Relaxed structures: BaCuGaP2

Shear strain was applied to BaCuGaP2 between [100] and [001]. The strain is the decrease of the right angle between them, in hundredths of a radian. Only the atoms relaxed in the strained cells.

BaCuGaP2 (I-4m2), +1.12% shear strain between [100] and [001], relaxed in PBE (VASP):
{"group": "Cm", "cell": {"a": 13.827, "b": 3.967, "c": 3.967, "beta": 106.03}, "sites": [["Ba", "2a", 0.5, 0, 0.5016], ["Cu", "2a", 0.2501, 0, 0.7389], ["Ga", "2a", 0.25, 0.5, 0.2554], ["P", "2a", 0.1403, 0, 0.1366], ["P", "2a", 0.3597, 0.5, 0.8675]]}

BaCuGaP2 (I-4m2), +2.25% shear strain between [100] and [001], relaxed in PBE (VASP):
{"group": "Cm", "cell": {"a": 13.785, "b": 3.967, "c": 3.967, "beta": 105.43}, "sites": [["Ba", "2a", 0.4999, 0, 0.5021], ["Cu", "2a", 0.2501, 0, 0.7349], ["Ga", "2a", 0.25, 0.5, 0.2578], ["P", "2a", 0.1404, 0, 0.1363], ["P", "2a", 0.3596, 0.5, 0.8688]]}

BaCuGaP2 (I-4m2), +3.38% shear strain between [100] and [001], relaxed in PBE (VASP):
{"group": "Cm", "cell": {"a": 13.743, "b": 3.967, "c": 3.968, "beta": 104.83}, "sites": [["Ba", "2a", 0.4999, 0, 0.5027], ["Cu", "2a", 0.2501, 0, 0.7318], ["Ga", "2a", 0.25, 0.5, 0.2597], ["P", "2a", 0.1405, 0, 0.1369], ["P", "2a", 0.3596, 0.5, 0.8689]]}
